Relaxed structures: amorphous SiO2/HfO2 with an oxide layer of 75% Yb and 25% Nb

Each slab has the added oxide between SiO2 below and HfO2 above. Learned potentials melted, quenched and relaxed it. DFT then relaxed only its middle, for up to 12 steps.

A slab (Hf24Nb2O110Si24Yb6), relaxed in r2SCAN:
166
Lattice="10.5 0 0 0 10.5 0 0 0 29" pbc="T T F"
O 1.223 1.496 5.245
O 0.797 4.043 5.238
O 8.543 4.627 5.214
O 10.306 6.548 5.236
O 3.434 2.932 5.529
O 5.775 4.204 5.475
O 0.224 9.252 5.574
Si 10.056 5 5.718
Si 1.808 2.898 5.854
Si 1.114 0.074 6.026
Si 7.151 4.893 6.038
O 6.842 6.506 6.07
O 2.092 7.518 6.066
Si 0.482 7.724 6.118
O 2.669 10.062 6.08
Si 4.738 3.371 6.432
O 4.549 8.046 6.376
Si 3.081 8.616 6.714
Si 5.918 7.465 7.007
O 5.706 2.26 7.202
O 10.038 4.964 7.35
O 0.391 0.531 7.395
O 1.788 3.089 7.492
O 7.397 4.171 7.485
O 6.677 8.809 7.489
O 8.363 1.619 7.58
O 4.088 4.281 7.628
O 0.072 7.45 7.694
Si 7.131 2.637 7.969
Si 9.507 0.617 8.202
O 5.611 6.534 8.299
O 2.691 8.867 8.279
O 8.942 9.605 8.307
Si 2.647 4.184 8.364
O 1.87 5.605 8.354
Si 0.286 5.98 8.374
Si 7.537 9.067 8.835
O 6.803 2.603 9.528
O 10.035 1.142 9.627
O 9.948 6.048 9.742
O 7.416 7.684 9.686
Si 3.47 9.249 9.678
O 3.965 0.252 9.77
Si 5.872 7.125 9.805
O 6.98 10.194 9.804
O 2.779 3.642 9.909
O 4.694 8.214 9.977
Yb 5.765 1.118 10.471
O 2.425 8.922 10.914
Si 10.459 1.039 11.138
O 5.955 6.309 11.235
O 1.358 1.859 11.338
Si 2.607 2.874 11.305
Si 9.802 6.33 11.312
O 0.369 7.466 11.721
O 4.026 2.217 11.811
O 0.197 10.072 11.801
O 9.149 1.578 11.922
O 10.331 4.909 11.886
Si 1.207 8.811 11.906
O 8.424 6.752 12.041
Si 6.852 6.993 12.438
O 2.275 3.942 12.544
O 6.407 1.791 12.598
O 6.367 8.532 12.72
Si 0.748 4.334 13.041
Si 5.035 2.513 13.116
O 8.037 4.177 13.236
Nb 8.363 2.434 13.412
O 5.07 4.064 13.438
O 1.613 8.791 13.517
O 0.043 3.005 13.644
O 6.614 6.544 14.042
O 1.095 5.464 14.15
O 4.234 1.771 14.406
O 3.513 6.914 14.465
Yb 3.553 4.818 14.701
Si 2.666 8.253 14.683
Hf 5.976 8.573 14.693
O 3.873 9.389 14.869
O 9.268 1.082 14.968
O 7.063 2.44 14.958
Yb 9.882 9.121 15.145
O 7.737 9.494 15.1
Yb 7.114 4.755 15.197
Yb 0.439 2.26 15.636
O 9.478 7.174 15.627
O 9.308 4.169 15.739
O 1.907 0.552 15.918
Hf 0.049 5.605 15.86
O 1.619 8.196 15.946
Nb 3.781 0.752 15.955
O 1.976 3.824 15.99
O 5.19 4.265 16.026
Hf 7.538 0.889 16.089
O 5.684 0.02 16.151
O 5.779 7.822 16.513
O 9.935 9.846 17.198
O 3.782 2.115 17.45
O 7.02 2.3 17.559
O 0.489 2.362 17.74
O 7.064 5.168 17.66
O 0.667 5.326 17.769
O 3.804 10.009 17.83
Hf 5.575 3.809 17.911
Yb 1.66 9.142 17.9
Hf 2.042 3.764 18.048
Hf 5.819 9.082 17.989
O 7.588 10.357 17.97
O 3.753 4.868 18.054
Si 9.027 9.229 18.486
O 7.794 8.103 18.59
O 10.3 8.149 18.849
O 2.291 7.449 18.973
O 5.357 7.519 19.189
Hf 3.782 1.073 19.341
Hf 7.231 6.256 19.285
Hf 7.247 1.389 19.397
Hf 3.807 6.28 19.447
Hf 0.412 6.372 19.438
Hf 0.252 1.461 19.499
O 5.407 2.368 19.509
O 2.176 2.415 19.604
O 8.982 2.308 19.689
O 1.874 10.413 19.712
O 9.067 5.553 19.82
O 5.579 10.343 19.801
O 9.213 10.253 19.804
O 5.618 5.043 19.854
O 2.003 5.066 19.925
O 0.295 1.014 21.506
O 3.801 1.01 21.501
O 7.306 1.01 21.501
O 0.304 6.266 21.515
O 3.81 6.265 21.507
O 7.305 6.263 21.51
O 0.302 3.74 21.704
O 3.805 3.737 21.692
O 7.304 3.735 21.701
O 0.3 8.985 21.707
O 3.801 8.985 21.7
O 7.304 8.982 21.703
Hf 2.055 4.856 21.991
Hf 5.555 4.854 21.989
Hf 9.052 4.855 21.997
Hf 2.051 10.102 21.99
Hf 5.553 10.099 21.984
Hf 9.051 10.102 21.991
Hf 0.301 2.267 23.091
Hf 3.803 2.267 23.083
Hf 7.302 2.263 23.087
Hf 0.302 7.518 23.1
Hf 3.804 7.516 23.094
Hf 7.302 7.515 23.097
O 2.05 0.975 23.458
O 5.553 0.971 23.453
O 9.048 0.972 23.464
O 2.056 3.415 23.513
O 5.55 3.413 23.514
O 9.05 3.414 23.521
O 2.061 6.224 23.465
O 5.554 6.221 23.466
O 9.052 6.223 23.472
O 2.052 8.667 23.521
O 5.552 8.665 23.517
O 9.05 8.666 23.525

A slab (Hf24Nb2O110Si24Yb6), relaxed in r2SCAN:
166
Lattice="10.5 0 0 0 10.5 0 0 0 29" pbc="T T F"
O 5.078 5.465 5.206
O 4.267 8.167 5.153
O 4.216 2.88 5.281
O 3.462 0.288 5.396
O 9.48 2.924 5.593
O 6.843 3.628 5.645
O 1.594 2.156 5.675
Si 5.203 6.975 5.832
O 1.657 8.867 5.792
Si 5.261 3.991 5.906
O 6.788 7.422 5.934
Si 3.259 9.254 5.903
O 10.28 0.239 6.028
Si 3.172 1.799 5.952
O 8.656 5.58 6.115
Si 0.085 1.847 6.224
Si 8.335 3.964 6.22
O 9.494 8.159 6.164
Si 0.212 9.227 6.515
Si 8.275 7.118 6.596
O 4.516 6.729 7.271
O 4.916 3.97 7.518
O 3.715 9.208 7.473
O 3.427 1.845 7.563
O 0.013 2.103 7.825
O 8.313 3.641 7.8
O 0.502 9.185 8.133
O 8.092 7.309 8.216
Si 3.869 7.798 8.271
Si 4.4 2.756 8.492
Si 9.313 2.744 8.694
O 2.362 7.375 8.699
O 5.733 1.923 8.886
O 8.351 1.516 9.185
Si 1.082 8.207 9.288
Si 8.752 7.144 9.656
O 10.363 7.189 9.652
O 4.711 7.787 9.665
O 3.777 3.35 9.838
Si 6.963 1.957 9.9
O 9.702 3.594 10.028
O 8.27 5.78 10.343
O 7.104 3.472 10.458
O 8.046 8.325 10.532
O 1.454 9.074 10.599
Si 8.454 4.277 10.85
O 6.818 1.02 11.182
Si 4.707 8.123 11.239
O 5.1 9.688 11.295
Si 3.814 3.789 11.409
O 2.229 3.757 11.826
O 4.461 5.204 11.79
O 3.311 8.028 12.05
Si 7.586 8.013 12.042
O 6.011 7.415 12.089
Si 1.908 8.969 12.179
Si 6.152 10.491 12.167
O 4.539 2.622 12.33
O 8.591 4.215 12.451
O 0.502 5.603 12.591
O 8.728 7.145 12.732
O 7.404 9.509 12.739
O 1.998 10.399 12.909
O 0.824 8.038 12.969
Si 1.586 4.514 13.099
Si 10.257 6.855 13.325
O 5.552 0.429 13.606
O 7.57 1.993 13.58
Si 7.826 3.595 13.735
O 6.228 4.089 13.801
Yb 4.868 5.87 13.766
O 2.83 5.095 14.037
Nb 5.319 2.295 14.12
O 0.872 3.423 14.065
Yb 1.654 1.462 14.432
Yb 8.165 0.16 14.569
O 9.549 8.887 14.557
O 4.151 7.744 14.717
O 9.937 6.379 14.845
O 3.574 2.443 14.924
O 8.504 3.899 15.11
O 10.271 0.639 15.167
Si 0.198 9.586 15.485
O 1.851 9.603 15.532
O 7.02 6.553 15.556
O 6.154 2.135 15.887
Hf 2.809 4.187 16.004
O 4.698 5.047 16.013
Hf 8.705 7.511 16.048
O 7.502 9.351 16.013
Nb 3.591 8.69 16.136
Yb 10.128 4.318 16.218
O 1.459 5.608 16.344
O 4.773 10.079 16.446
O 1.326 2.805 16.467
O 10.342 8.881 16.896
Hf 6.031 5.97 17.183
O 4.924 7.722 17.392
O 9.561 6.32 17.493
Hf 6.332 9.368 17.645
Hf 6.743 2.564 17.732
O 8.843 2.673 17.784
O 2.551 7.875 17.781
O 2.883 4.383 18.03
O 7.11 4.52 17.999
O 7.441 7.657 17.962
O 2.469 0.516 18.106
O 7.128 0.617 18.207
Hf 1.211 6.073 18.267
Hf 1.243 9.465 18.457
O 10.377 0.356 18.63
Yb 1.062 2.268 18.561
O 0.208 4.389 18.598
O 4.99 2.64 18.825
O 5.001 5.919 19.179
O 0.307 7.733 19.175
O 5.082 9.365 19.328
Hf 8.854 7.566 19.425
Hf 8.882 3.983 19.47
Hf 3.969 7.678 19.467
Yb 3.973 0.739 19.593
Hf 8.731 0.884 19.561
Hf 3.958 4.19 19.64
O 2.532 6.05 19.943
O 2.661 2.519 20.034
O 7.468 2.517 19.966
O 2.554 9.283 20.022
O 8.175 9.403 19.96
O 9.966 2.413 20.115
O 8.213 5.855 20.067
O 0.809 0.684 21.604
O 6.059 0.681 21.605
O 0.809 4.182 21.606
O 6.056 4.183 21.606
O 0.809 7.683 21.603
O 6.059 7.679 21.603
O 3.337 0.683 21.805
O 8.589 0.68 21.804
O 3.337 4.185 21.804
O 8.587 4.177 21.805
O 3.338 7.683 21.802
O 8.587 7.68 21.802
Hf 2.226 2.434 22.089
Hf 7.476 2.428 22.09
Hf 2.225 5.934 22.089
Hf 7.476 5.929 22.088
Hf 2.226 9.432 22.089
Hf 7.477 9.431 22.089
Hf 4.812 0.681 23.191
Hf 10.065 0.678 23.192
Hf 4.811 4.183 23.192
Hf 10.063 4.177 23.191
Hf 4.814 7.681 23.19
Hf 10.062 7.679 23.19
O 0.86 2.43 23.562
O 3.666 2.435 23.617
O 6.107 2.43 23.561
O 8.919 2.428 23.616
O 0.86 5.933 23.562
O 3.669 5.935 23.616
O 6.111 5.934 23.563
O 8.92 5.929 23.614
O 0.86 9.43 23.562
O 3.668 9.431 23.616
O 6.109 9.434 23.56
O 8.919 9.429 23.616

A slab (Hf24Nb2O110Si24Yb6), relaxed in r2SCAN:
166
Lattice="10.5 0 0 0 10.5 0 0 0 29" pbc="T T F"
O 6.141 0.869 5.087
O 4.824 8.987 5.208
O 6.362 3.542 5.314
O 5.346 5.989 5.265
O 8.602 1.873 5.374
O 3.577 0.885 5.707
Si 7.016 2.098 5.714
Si 4.957 0.007 5.815
O 0.947 1.643 5.848
O 10.083 3.88 5.837
O 1.465 5.712 5.941
O 9.335 6.486 5.898
Si 5.143 7.518 5.875
Si 9.977 2.309 6.183
Si 5.979 4.816 6.244
Si 10.425 5.354 6.393
O 6.708 7.78 6.355
Si 2.174 0.802 6.528
O 1.809 9.721 6.5
O 3.753 7.246 6.738
Si 7.979 6.825 6.774
O 7.331 5.355 6.963
Si 2.366 6.455 7.092
O 6.782 2.084 7.327
O 5.356 10.391 7.413
O 5.014 4.557 7.524
O 1.222 7.476 7.637
O 9.706 1.882 7.729
Si 1.21 9.049 7.847
O 10.347 5.186 8.009
O 2.41 1.189 8.124
O 8.545 7.534 8.093
O 10.334 9.829 8.123
Si 6.513 0.741 8.184
O 2.702 5.34 8.219
O 7.905 10.429 8.202
Si 9.359 0.531 8.564
Si 4.13 4.897 8.84
O 2.095 9.136 9.241
Si 9.519 4.651 9.375
O 4.974 6.222 9.387
O 8.348 3.481 9.515
O 6.514 1.406 9.716
Si 8.366 7.446 9.682
O 6.855 7.95 10.044
O 9.162 1.053 10.113
O 8.695 5.894 10.052
O 4.058 4.086 10.237
Si 7.906 2.11 10.272
O 0.135 4.146 10.47
Si 5.401 7.287 10.509
O 9.568 8.245 10.496
O 4.059 8.214 10.732
Si 2.766 9.169 10.666
O 1.053 6.44 11.215
O 3.377 0.045 11.266
Si 0.213 7.789 11.56
Si 0.859 4.89 11.7
O 1.413 8.94 11.725
Si 3.839 3.879 11.829
O 7.636 2.262 11.902
O 4.271 2.351 12.001
O 5.735 6.763 11.974
O 2.253 4.162 12.111
Si 4.123 0.843 12.433
O 9.961 7.5 12.98
O 5.609 0.402 13.08
O 10.49 4.914 13.09
O 9.022 0.153 13.243
O 4.598 4.525 13.152
Nb 7.575 1.177 13.462
Yb 0.891 0.178 13.594
O 3.129 0.748 13.744
Si 9.655 6.119 13.844
Yb 6.121 6.162 13.799
O 8.111 5.734 13.952
O 4.108 8.659 14.515
O 0.547 1.732 14.78
O 8.175 2.432 14.779
O 1.182 9.3 15.022
Yb 4.679 0.191 15.15
Yb 4.073 3.899 15.212
O 5.392 2.195 15.344
O 10.283 6.382 15.332
O 4.548 5.977 15.372
O 6.929 10.471 15.462
O 6.534 7.818 15.633
Nb 4.189 7.712 16.047
Si 7.437 9.055 16.129
Yb 0.214 3.053 16.159
O 2.195 4.019 16.211
Hf 0.464 8.059 16.222
O 9.084 9.136 16.249
Hf 7.076 2.685 16.384
O 2.355 7.329 16.58
O 5.919 4.258 16.714
O 4.641 9.44 17.046
O 8.67 3.799 17.127
O 10.399 1.484 17.805
Yb 2.227 5.431 17.846
O 7.338 9.225 17.858
O 7.368 1.323 17.96
O 4.467 1.442 17.991
O 0.493 9.218 18.002
O 0.249 6.615 18.072
O 4.312 6.749 18.075
Hf 9.352 10.245 18.16
O 7.513 6.204 18.275
O 0.652 4.032 18.445
Hf 5.617 5.221 18.433
Hf 5.722 10.45 18.422
Hf 9.342 5.151 18.503
O 3.782 4.237 18.768
Hf 0.362 2.382 19.544
O 6.098 3.608 19.548
Hf 4.102 2.477 19.587
Hf 7.463 7.686 19.662
Hf 0.595 7.909 19.653
O 5.636 8.908 19.726
O 9.15 8.89 19.683
Hf 7.587 2.364 19.758
Hf 3.857 7.804 19.773
O 2.327 8.97 19.815
O 2.239 1.759 19.947
O 9.114 3.637 19.871
O 9.254 1.013 20.029
O 2.225 6.425 20.026
O 5.825 1.108 20.153
O 5.78 6.382 20.18
O 9.231 6.403 20.165
O 0.508 7.513 21.749
O 4.003 7.516 21.749
O 7.511 7.514 21.747
O 0.51 2.264 21.754
O 4.003 2.267 21.752
O 7.511 2.263 21.751
O 0.514 4.986 21.945
O 4.011 4.99 21.944
O 7.513 4.988 21.939
O 0.512 10.237 21.944
O 4.011 10.241 21.943
O 7.513 10.239 21.945
Hf 2.261 0.858 22.237
Hf 5.763 0.856 22.235
Hf 9.263 0.855 22.237
Hf 2.261 6.107 22.235
Hf 5.763 6.105 22.23
Hf 9.264 6.105 22.232
Hf 0.512 3.52 23.338
Hf 4.011 3.523 23.335
Hf 7.513 3.522 23.332
Hf 0.511 8.769 23.334
Hf 4.011 8.772 23.333
Hf 7.512 8.768 23.332
O 2.261 2.231 23.709
O 5.761 2.231 23.703
O 9.262 2.228 23.707
O 2.259 7.48 23.705
O 5.762 7.479 23.698
O 9.261 7.477 23.701
O 2.264 4.673 23.765
O 5.765 4.671 23.759
O 9.261 4.671 23.761
O 2.263 9.922 23.763
O 5.762 9.92 23.762
O 9.263 9.918 23.764

A slab (Hf24Nb2O110Si24Yb6), relaxed in r2SCAN:
166
Lattice="10.5 0 0 0 10.5 0 0 0 29" pbc="T T F"
O 1.266 4.502 5.081
O 0.423 7.21 5.19
O 9.204 5.132 5.258
O 2.024 1.841 5.407
O 6.231 4.824 5.446
O 7.524 7.031 5.515
O 1.295 9.807 5.475
Si 0.225 5.643 5.646
O 9.134 9.117 5.63
O 6.347 9.361 5.596
O 3.734 3.728 5.79
Si 2.143 3.384 5.91
Si 7.704 5.474 5.853
Si 0.193 8.676 5.915
O 3.873 10.435 5.998
Si 2.305 0.413 6.14
Si 7.675 8.526 6.077
Si 4.957 4.532 6.475
Si 5.14 9.681 6.672
O 4.251 5.845 7.113
O 0.579 5.734 7.24
O 7.866 5.01 7.401
O 4.654 8.32 7.411
O 1.551 3.405 7.452
O 0.396 8.59 7.506
O 2.048 0.667 7.724
O 5.615 3.677 7.692
O 7.579 8.41 7.702
O 5.914 10.472 7.873
O 7.849 2.363 8.141
Si 7.139 3.821 8.221
Si 4.088 7.032 8.201
Si 1.022 4.642 8.364
O 2.556 7.418 8.551
Si 7.001 9.549 8.696
Si 1.189 8.236 8.854
O 8.178 0.04 9.198
Si 2.317 0.422 9.299
O 10.164 4.703 9.312
O 2.156 4.874 9.515
O 4.854 6.573 9.541
Si 7.744 1.549 9.582
O 3.889 0.223 9.715
O 0.121 7.367 9.679
O 1.546 9.56 9.694
O 7.09 4.256 9.769
O 6.157 1.576 9.982
O 6.435 8.841 10.027
O 1.814 1.69 10.15
Si 10.047 6.016 10.322
O 8.498 6.249 10.732
Si 4.901 0.97 10.75
O 8.556 2.043 10.877
Si 7.434 5.082 11.095
Si 4.701 6.447 11.147
Si 1.996 4.994 11.16
O 0.585 5.705 11.54
O 4.037 2.05 11.594
O 3.292 5.855 11.589
Si 6.111 8.901 11.607
Si 2.364 2.051 11.66
O 5.95 5.51 11.695
O 1.974 3.589 11.91
O 4.896 7.872 11.853
O 5.476 10.395 11.881
O 8.102 4.237 12.281
Si 8.191 2.57 12.417
O 7.355 8.589 12.561
O 1.869 1.001 12.722
O 6.654 2.259 12.843
O 9.347 2.127 13.407
Yb 5.606 4.116 13.808
O 9.641 9.285 13.905
Yb 0.281 0.666 13.999
Si 8.048 8.969 14.025
Yb 5.572 0.68 14.089
O 3.676 4.726 14.209
O 4.224 9.742 14.731
O 7.261 10.193 14.654
O 6.218 5.794 14.962
O 8.177 7.651 15.035
O 5.224 2.503 15.074
O 1.696 7.2 15.225
O 1.33 9.789 15.426
O 8.449 4.569 15.52
O 0.878 4.526 15.584
Hf 2.634 5.442 15.617
O 0.61 1.893 15.676
Yb 10.308 8.124 15.738
Hf 3.043 8.689 15.779
Nb 9.882 3.42 16.106
Nb 7.5 6.149 16.217
O 3.993 6.935 16.355
O 8.683 1.947 16.53
Yb 4.645 2.734 17.023
O 9.43 6.571 17.131
Yb 1.147 0.514 17.18
O 3.38 4.466 17.355
O 10.095 9.418 17.428
O 3.163 1.294 17.492
O 6.264 4.824 17.636
O 6.668 7.304 17.634
O 2.693 9.176 17.704
O 6.821 10.032 17.809
O 10.014 4.031 17.948
O 6.375 2.259 18.089
Hf 4.864 6.351 18.064
Hf 7.971 1.108 18.166
O 10.104 1.136 18.731
O 2.89 6.433 18.847
Hf 9.801 6.274 19.053
Hf 6.742 8.779 19.243
O 4.851 7.945 19.329
O 4.354 2.858 19.381
Hf 6.576 3.779 19.403
Hf 2.874 4.417 19.382
O 0.731 7.755 19.446
O 8.612 7.878 19.438
Hf 10.035 9.452 19.404
Hf 3.243 1.211 19.451
O 1.709 2.635 19.485
Hf 2.766 8.335 19.482
Hf 10.197 2.999 19.629
O 8.205 2.56 19.695
O 0.926 5.03 19.923
O 8.279 5.148 19.886
O 4.861 5.173 19.895
O 1.526 10.276 19.867
O 8.193 10.306 19.943
O 4.63 10.445 19.995
O 2.996 3.849 21.552
O 6.5 3.841 21.555
O 9.996 3.844 21.552
O 2.991 9.095 21.551
O 6.498 9.092 21.557
O 9.988 9.095 21.555
O 2.995 6.372 21.737
O 6.494 6.365 21.745
O 9.992 6.369 21.741
O 2.997 1.119 21.753
O 6.497 1.116 21.76
O 9.995 1.12 21.756
Hf 1.244 0.005 22.041
Hf 4.744 0.005 22.047
Hf 8.245 0.002 22.048
Hf 8.244 5.25 22.035
Hf 1.243 5.254 22.03
Hf 4.742 5.252 22.035
Hf 2.997 2.591 23.137
Hf 6.498 2.587 23.142
Hf 9.998 2.59 23.14
Hf 2.993 7.835 23.131
Hf 6.495 7.833 23.135
Hf 9.993 7.834 23.134
O 1.246 3.88 23.503
O 4.744 3.878 23.507
O 8.248 3.878 23.51
O 1.239 9.124 23.506
O 4.739 9.123 23.509
O 8.242 9.122 23.515
O 1.248 1.439 23.568
O 4.746 1.439 23.574
O 8.248 1.437 23.576
O 1.244 6.684 23.557
O 4.741 6.683 23.561
O 8.243 6.681 23.562

A slab (Hf24Nb2O110Si24Yb6), relaxed in r2SCAN:
166
Lattice="10.5 0 0 0 10.5 0 0 0 29" pbc="T T F"
O 4.432 2.27 5.043
O 1.666 3.479 5.16
O 6.175 0.134 5.329
O 9.395 3.806 5.388
O 7.003 2.709 5.461
O 8.606 9.774 5.712
Si 5.783 1.675 5.771
Si 3.135 2.977 5.777
O 7.207 5.324 6.003
O 6.801 7.912 5.985
O 0.163 8.031 6.035
Si 0.353 3.848 6.112
Si 7.929 3.869 6.114
Si 7.053 9.508 6.155
O 0.58 0.2 6.269
O 3.737 4.37 6.342
O 2.503 6.864 6.488
Si 10.016 9.482 6.452
O 0.433 5.36 6.729
O 2.725 1.775 6.782
Si 6.63 6.561 6.89
Si 0.928 6.899 6.941
Si 3.577 5.791 7.087
O 5.041 6.431 7.179
Si 1.262 1.297 7.272
O 0.365 2.667 7.258
O 5.627 1.62 7.405
O 8.175 3.65 7.701
O 6.676 9.743 7.728
O 9.646 9.429 8.02
O 7.392 6.573 8.335
Si 6.426 0.661 8.463
O 2.892 5.455 8.519
O 0.65 7.372 8.497
O 1.536 0.612 8.7
O 7.923 1.244 8.725
Si 8.063 2.825 9.042
Si 10.158 8.492 9.224
O 6.677 3.318 9.727
O 5.612 0.416 9.856
Si 7.806 6.659 9.899
O 9.26 3.135 10.029
O 4.188 3.719 9.989
Si 3.122 4.944 10.006
O 8.904 7.835 10
Si 1.23 0.35 10.297
O 0.294 9.521 10.299
O 1.682 4.354 10.352
O 6.364 6.942 10.607
O 8.485 5.447 10.736
Si 5.528 3.447 10.815
O 0.782 1.779 10.891
O 3.807 6.123 10.959
Si 9.023 4.029 11.379
O 2.366 10.341 11.362
Si 5.735 0.57 11.464
Si 1.238 3.249 11.467
Si 5.301 6.246 11.607
O 5.459 2.167 11.79
O 5.722 4.671 11.9
O 10.46 4.016 12.126
O 7.014 0.051 12.234
O 2.495 3.056 12.41
O 7.985 3.368 12.366
O 4.592 10.388 12.474
Si 2.994 10.158 12.828
O 5.539 7 13.011
O 2.964 8.639 13.47
Yb 6.683 3.497 13.902
O 2.535 0.615 14.07
Yb 6.187 0.016 14.19
Yb 3.135 2.797 14.299
Hf 6.885 7.328 14.402
O 7.766 5.539 14.499
O 5.21 1.904 14.602
O 4.642 4.427 14.613
O 7.814 1.438 14.871
Si 3.564 8.215 14.925
O 7.75 9.045 14.932
O 5.157 8.671 15.036
O 1.692 3.978 15.279
O 3.532 6.633 15.322
O 10.304 0.129 15.731
O 10.195 5.797 16.134
O 2.719 8.867 16.126
Nb 8.529 0.238 16.154
Yb 1.84 0.293 16.241
O 6.546 3.802 16.209
Nb 4.766 5.452 16.16
O 6.336 6.629 16.228
Si 0.562 4.436 16.27
O 9.718 3.43 16.422
O 3.337 2.002 16.484
Hf 8.291 5.069 16.512
O 6.277 0.276 16.572
Hf 5.469 2.065 16.618
Yb 6.099 8.711 17.454
O 8.254 9.294 17.619
O 4.276 4.426 17.704
O 8.569 1.302 17.875
O 1.153 4.187 17.855
O 8.373 6.531 17.93
O 4.499 7.012 18.007
O 1.188 9.521 17.98
O 4.292 9.752 17.985
O 1.155 1.623 18.119
O 1.326 6.901 18.224
Yb 9.973 8.054 18.248
Hf 2.886 2.788 18.44
O 8.102 4.016 18.364
Hf 2.847 8.316 18.386
O 4.775 1.979 18.52
Hf 9.852 2.838 18.483
O 6.395 9.475 19.467
Hf 8.091 0.127 19.596
Hf 1.198 5.511 19.642
Hf 4.499 5.669 19.563
Hf 1.09 0.171 19.689
Hf 4.763 0.286 19.68
Hf 8.322 5.509 19.678
O 2.904 4.325 19.791
O 9.841 9.551 19.797
O 10.077 4.285 19.878
O 6.404 6.185 20.018
O 2.81 9.528 19.98
O 2.841 1.561 20.084
O 9.895 1.573 20.111
O 9.924 6.79 20.095
O 2.987 6.861 20.125
O 6.54 1.374 20.202
O 1.181 0.339 21.768
O 4.683 0.343 21.768
O 8.189 0.339 21.769
O 1.18 5.589 21.769
O 4.679 5.592 21.767
O 8.189 5.59 21.769
O 1.181 2.867 21.964
O 4.678 2.87 21.961
O 8.178 2.868 21.966
O 1.177 8.117 21.968
O 4.677 8.119 21.965
O 8.175 8.117 21.967
Hf 2.929 1.756 22.252
Hf 6.427 1.758 22.253
Hf 9.929 1.754 22.252
Hf 2.926 7.007 22.253
Hf 6.425 7.006 22.255
Hf 9.927 7.004 22.255
Hf 1.18 4.341 23.353
Hf 4.678 4.342 23.352
Hf 8.181 4.341 23.353
Hf 1.178 9.592 23.354
Hf 4.678 9.592 23.353
Hf 8.178 9.591 23.354
O 2.928 0.387 23.724
O 6.43 0.386 23.723
O 9.93 0.385 23.726
O 2.928 5.637 23.726
O 6.429 5.635 23.724
O 9.931 5.635 23.728
O 2.93 3.195 23.778
O 6.426 3.196 23.777
O 9.93 3.195 23.776
O 2.929 8.447 23.779
O 6.424 8.445 23.781
O 9.926 8.444 23.778
